Relaxed structures: P42/mnm MgF2(101) on P42/mnm SnO2(100)

3 cells of MgF2(101) on 5 of SnO2(100), with [010] along [010]; the film is strained by +3.6% and −2.8% in the plane and −0.3% along its normal. The learned potential PET-MAD placed the film on the substrate, for up to three pairs of terminations. DFT then relaxed up to 6 Å on each side of the interface, with the rest of the substrate held and the rest of the film rigid, and the same atoms of each slab alone.

The interface (96 F, 48 Mg, 80 O and 40 Sn atoms), relaxed in r2SCAN+rVV10:
264
Lattice="0 4.7519 0 -16.0241 0 0 0 0 51.84" pbc="T T F"
O -12.82 1.725 6.527
O -9.615 1.725 6.527
O -6.41 1.725 6.527
O -3.206 1.725 6.527
O -0.001 1.725 6.527
Sn -14.423 2.321 7.561
Sn -11.218 2.321 7.561
Sn -8.013 2.321 7.561
Sn -4.808 2.321 7.561
Sn -1.603 2.321 7.561
O -12.819 3.425 8.42
O -9.614 3.425 8.42
O -6.41 3.425 8.42
O -3.205 3.425 8.42
O 0 3.425 8.42
O -14.423 0.973 9.078
O -11.218 0.973 9.078
O -8.013 0.973 9.078
O -4.809 0.973 9.078
O -1.604 0.973 9.078
Sn -12.821 0.005 9.963
Sn -9.616 0.005 9.963
Sn -6.411 0.005 9.963
Sn -3.206 0.005 9.963
Sn -0.001 0.005 9.963
O -14.423 3.822 10.87
O -11.218 3.822 10.87
O -8.013 3.822 10.87
O -4.809 3.822 10.87
O -1.604 3.822 10.87
O -12.819 1.451 11.422
O -9.614 1.451 11.422
O -6.41 1.451 11.422
O -3.205 1.451 11.422
O 0 1.451 11.422
Sn -14.422 2.376 12.335
Sn -11.217 2.376 12.335
Sn -8.012 2.376 12.335
Sn -4.807 2.376 12.335
Sn -1.602 2.376 12.335
O -12.819 3.3 13.258
O -9.614 3.3 13.258
O -6.41 3.3 13.258
O -3.205 3.3 13.258
O 0 3.3 13.258
O -14.422 0.923 13.787
O -11.217 0.923 13.787
O -8.012 0.923 13.787
O -4.807 0.923 13.787
O -1.602 0.923 13.787
Sn -12.819 0 14.711
Sn -9.614 0 14.711
Sn -6.41 0 14.711
Sn -3.205 0 14.711
Sn 0 0 14.711
O -14.422 3.828 15.634
O -11.217 3.828 15.634
O -8.012 3.828 15.634
O -4.807 3.828 15.634
O -1.602 3.828 15.634
O -12.819 1.452 16.163
O -9.614 1.452 16.163
O -6.41 1.452 16.163
O -3.205 1.452 16.163
O 0 1.452 16.163
Sn -14.422 2.376 17.087
Sn -11.217 2.376 17.087
Sn -8.012 2.376 17.087
Sn -4.807 2.376 17.087
Sn -1.602 2.376 17.087
O -12.819 3.3 18.01
O -9.614 3.3 18.01
O -6.41 3.3 18.01
O -3.205 3.3 18.01
O 0 3.3 18.01
O -14.422 0.923 18.539
O -11.217 0.923 18.539
O -8.012 0.923 18.539
O -4.807 0.923 18.539
O -1.602 0.923 18.539
Sn -12.819 0 19.463
Sn -9.614 0 19.463
Sn -6.41 0 19.463
Sn -3.205 0 19.463
Sn 0 0 19.463
O -4.808 3.812 20.348
O -14.414 3.828 20.385
O -11.226 3.825 20.381
O -8.016 3.815 20.357
O -1.596 3.819 20.367
O -16.017 1.44 20.941
O -9.625 1.431 20.938
O -6.417 1.428 20.916
O -3.196 1.434 20.916
O -12.818 1.456 20.941
Sn -8.012 2.374 21.812
Sn -4.806 2.371 21.804
Sn -1.604 2.385 21.833
Sn -14.411 2.392 21.859
Sn -11.228 2.395 21.858
O -16.018 3.344 22.717
O -9.606 3.348 22.681
O -6.404 3.342 22.66
O -3.224 3.349 22.665
O -12.82 3.352 22.814
O -7.994 1.008 23.349
O -4.815 0.998 23.313
O -1.626 0.989 23.337
O -14.425 1.032 23.389
O -11.197 1.016 23.374
Sn -9.557 4.705 24.179
Sn -6.405 4.707 24.168
Sn -3.222 4.713 24.189
Sn -0.057 4.717 24.204
Sn -12.795 0.046 24.304
O -1.681 3.695 25.011
O -7.959 3.756 25.047
O -4.823 3.922 25.143
O -11.123 3.932 25.203
O -14.464 4.128 25.309
F -0.716 1.109 25.938
F -6.4 1.224 25.936
F -9.325 1.299 25.914
F -3.4 1.307 25.887
F -12.126 1.246 26.108
F -14.554 1.788 26.576
Mg -7.763 2.581 26.694
Mg -2.02 2.569 26.668
Mg -4.896 0.117 26.895
Mg -10.576 0.158 26.978
Mg -15.396 0.187 27.083
Mg -13.036 2.588 27.147
F -6.143 3.512 27.599
F -8.884 3.929 27.637
F -3.297 3.907 27.604
F -0.55 3.476 27.67
F -11.422 3.423 27.817
F -13.868 4.112 27.906
F -7.538 1.591 28.504
F -2.107 1.593 28.504
F -4.805 1.11 28.576
F -10.229 1.104 28.669
F -15.564 1.016 28.875
F -12.857 1.635 28.867
Mg -8.608 0.158 29.373
Mg -3.222 0.165 29.368
Mg -5.966 2.544 29.363
Mg -0.617 2.54 29.442
Mg -11.268 2.547 29.544
Mg -13.964 0.194 29.618
F -15.031 3.426 30.237
F -9.683 3.473 30.228
F -4.364 3.471 30.155
F -7.031 4.008 30.174
F -1.679 4.01 30.196
F -12.351 4.018 30.28
F -8.521 1.099 31.168
F -3.18 1.099 31.162
F -5.859 1.637 31.172
F -13.88 1.078 31.326
F -11.19 1.634 31.264
F -0.546 1.661 31.25
Mg -12.284 0.178 31.987
Mg -6.943 0.178 31.987
Mg -1.601 0.178 31.987
Mg -14.955 2.554 31.987
Mg -9.613 2.554 31.987
Mg -4.272 2.554 31.987
F -13.384 3.473 32.745
F -8.043 3.473 32.745
F -2.701 3.473 32.745
F -10.71 4.01 32.747
F -5.368 4.01 32.747
F -0.027 4.01 32.747
F -12.236 1.098 33.745
F -6.894 1.098 33.745
F -1.553 1.098 33.745
F -14.906 1.636 33.747
F -9.564 1.636 33.747
F -4.223 1.636 33.747
Mg -16.005 0.178 34.504
Mg -10.664 0.178 34.504
Mg -5.322 0.178 34.504
Mg -13.334 2.554 34.505
Mg -7.993 2.554 34.505
Mg -2.651 2.554 34.505
F -11.763 3.473 35.263
F -6.422 3.473 35.263
F -1.081 3.473 35.263
F -14.431 4.01 35.265
F -9.089 4.01 35.265
F -3.748 4.01 35.265
F -15.957 1.098 36.262
F -10.615 1.098 36.262
F -5.274 1.098 36.262
F -13.285 1.636 36.264
F -7.944 1.636 36.264
F -2.603 1.636 36.264
Mg -14.384 0.178 37.022
Mg -9.043 0.178 37.022
Mg -3.702 0.178 37.022
Mg -11.714 2.554 37.022
Mg -6.372 2.554 37.022
Mg -1.031 2.554 37.022
F -15.484 3.473 37.78
F -10.143 3.473 37.78
F -4.802 3.473 37.78
F -12.81 4.01 37.782
F -7.469 4.01 37.782
F -2.127 4.01 37.782
F -14.336 1.098 38.78
F -8.995 1.098 38.78
F -3.654 1.098 38.78
F -11.665 1.636 38.782
F -6.324 1.636 38.782
F -0.982 1.636 38.782
Mg -12.764 0.178 39.54
Mg -7.423 0.178 39.54
Mg -2.081 0.178 39.54
Mg -15.435 2.554 39.54
Mg -10.093 2.554 39.54
Mg -4.752 2.554 39.54
F -13.864 3.473 40.298
F -8.523 3.473 40.298
F -3.181 3.473 40.298
F -11.19 4.01 40.3
F -5.848 4.01 40.3
F -0.507 4.01 40.3
F -12.717 1.074 41.322
F -7.375 1.074 41.322
F -2.034 1.074 41.322
F -15.388 1.657 41.322
F -10.047 1.657 41.322
F -4.705 1.657 41.322
Mg -11.119 0.195 42.071
Mg -5.777 0.195 42.071
Mg -0.436 0.195 42.071
Mg -13.79 2.535 42.069
Mg -8.448 2.535 42.069
Mg -3.107 2.535 42.069
F -12.187 3.446 42.758
F -6.846 3.446 42.758
F -1.504 3.446 42.758
F -14.856 4.034 42.758
F -9.515 4.034 42.758
F -4.174 4.034 42.758
F -11.03 1.074 43.916
F -5.689 1.074 43.916
F -0.347 1.074 43.916
F -13.7 1.658 43.916
F -8.359 1.658 43.916
F -3.017 1.658 43.916
Mg -14.737 0.051 44.547
Mg -9.396 0.051 44.547
Mg -4.054 0.051 44.547
Mg -12.067 2.678 44.549
Mg -6.726 2.678 44.549
Mg -1.385 2.678 44.549
F -15.882 3.473 45.314
F -10.54 3.473 45.314
F -5.199 3.473 45.314
F -13.21 4.01 45.316
F -7.869 4.01 45.316
F -2.527 4.01 45.316

The strained slab of P42/mnm MgF2(101) alone (96 F and 48 Mg atoms), relaxed in r2SCAN+rVV10:
144
Lattice="0 4.7519 0 -16.0241 0 0 0 0 33.6" pbc="T T F"
F -11.878 1.094 7.258
F -6.537 1.094 7.258
F -1.195 1.094 7.258
F -14.549 1.646 7.258
F -9.208 1.647 7.258
F -3.866 1.646 7.258
Mg -15.684 0.308 8.009
Mg -10.343 0.308 8.009
Mg -5.002 0.308 8.009
Mg -13.014 2.432 8.009
Mg -7.672 2.432 8.009
Mg -2.331 2.432 8.009
F -11.378 3.456 8.644
F -6.036 3.455 8.644
F -0.695 3.456 8.645
F -14.049 4.036 8.644
F -8.707 4.036 8.644
F -3.365 4.036 8.644
F -15.563 1.069 9.806
F -10.222 1.069 9.806
F -4.88 1.069 9.806
F -12.893 1.671 9.806
F -7.551 1.671 9.806
F -2.21 1.67 9.806
Mg -13.951 0.161 10.482
Mg -8.61 0.161 10.482
Mg -3.268 0.161 10.482
Mg -11.28 2.579 10.482
Mg -5.939 2.579 10.482
Mg -0.597 2.579 10.482
F -15.015 3.443 11.228
F -9.674 3.444 11.228
F -4.332 3.443 11.228
F -12.344 4.047 11.229
F -7.003 4.047 11.229
F -1.661 4.047 11.228
F -13.903 1.062 12.27
F -8.562 1.062 12.27
F -3.22 1.062 12.27
F -11.232 1.677 12.27
F -5.891 1.677 12.27
F -0.55 1.677 12.27
Mg -12.293 0.181 13.015
Mg -6.951 0.181 13.015
Mg -1.61 0.181 13.015
Mg -14.963 2.558 13.015
Mg -9.622 2.558 13.015
Mg -4.28 2.558 13.015
F -13.392 3.476 13.773
F -8.051 3.476 13.773
F -2.71 3.476 13.773
F -10.718 4.014 13.775
F -5.377 4.014 13.775
F -0.035 4.014 13.775
F -12.245 1.101 14.773
F -6.903 1.101 14.773
F -1.562 1.101 14.773
F -14.914 1.64 14.775
F -9.573 1.64 14.775
F -4.232 1.64 14.775
Mg -16.014 0.181 15.532
Mg -10.672 0.181 15.532
Mg -5.331 0.181 15.532
Mg -13.343 2.558 15.532
Mg -8.001 2.558 15.532
Mg -2.66 2.558 15.532
F -11.772 3.476 16.291
F -6.431 3.476 16.291
F -1.089 3.476 16.291
F -14.439 4.014 16.293
F -9.098 4.014 16.293
F -3.756 4.014 16.293
F -15.965 1.101 17.29
F -10.624 1.101 17.29
F -5.283 1.101 17.29
F -13.294 1.64 17.293
F -7.952 1.64 17.293
F -2.611 1.64 17.293
Mg -14.393 0.181 18.05
Mg -9.052 0.181 18.05
Mg -3.71 0.181 18.05
Mg -11.722 2.558 18.05
Mg -6.381 2.558 18.05
Mg -1.04 2.558 18.05
F -15.493 3.476 18.808
F -10.152 3.476 18.808
F -4.81 3.476 18.808
F -12.819 4.014 18.81
F -7.477 4.014 18.81
F -2.136 4.014 18.81
F -14.345 1.101 19.808
F -9.004 1.101 19.808
F -3.662 1.101 19.808
F -11.673 1.64 19.81
F -6.332 1.64 19.81
F -0.991 1.64 19.81
Mg -12.773 0.181 20.568
Mg -7.431 0.181 20.568
Mg -2.09 0.181 20.568
Mg -15.443 2.558 20.568
Mg -10.102 2.558 20.568
Mg -4.76 2.558 20.568
F -13.872 3.476 21.326
F -8.531 3.476 21.326
F -3.19 3.476 21.326
F -11.198 4.014 21.328
F -5.857 4.014 21.328
F -0.515 4.014 21.328
F -12.725 1.077 22.35
F -7.384 1.077 22.35
F -2.042 1.077 22.35
F -15.397 1.66 22.35
F -10.056 1.66 22.35
F -4.714 1.66 22.35
Mg -11.127 0.198 23.099
Mg -5.786 0.198 23.099
Mg -0.445 0.198 23.099
Mg -13.798 2.538 23.097
Mg -8.457 2.538 23.097
Mg -3.116 2.538 23.097
F -12.196 3.45 23.786
F -6.854 3.45 23.786
F -1.513 3.45 23.786
F -14.865 4.037 23.786
F -9.524 4.037 23.786
F -4.182 4.037 23.786
F -11.039 1.078 24.944
F -5.697 1.078 24.944
F -0.356 1.078 24.944
F -13.709 1.661 24.944
F -8.367 1.661 24.944
F -3.026 1.661 24.944
Mg -14.746 0.054 25.575
Mg -9.404 0.054 25.575
Mg -4.063 0.054 25.575
Mg -12.076 2.682 25.577
Mg -6.735 2.682 25.577
Mg -1.393 2.682 25.577
F -15.89 3.477 26.342
F -10.549 3.477 26.342
F -5.207 3.477 26.342
F -13.219 4.013 26.345
F -7.877 4.013 26.345
F -2.536 4.013 26.345
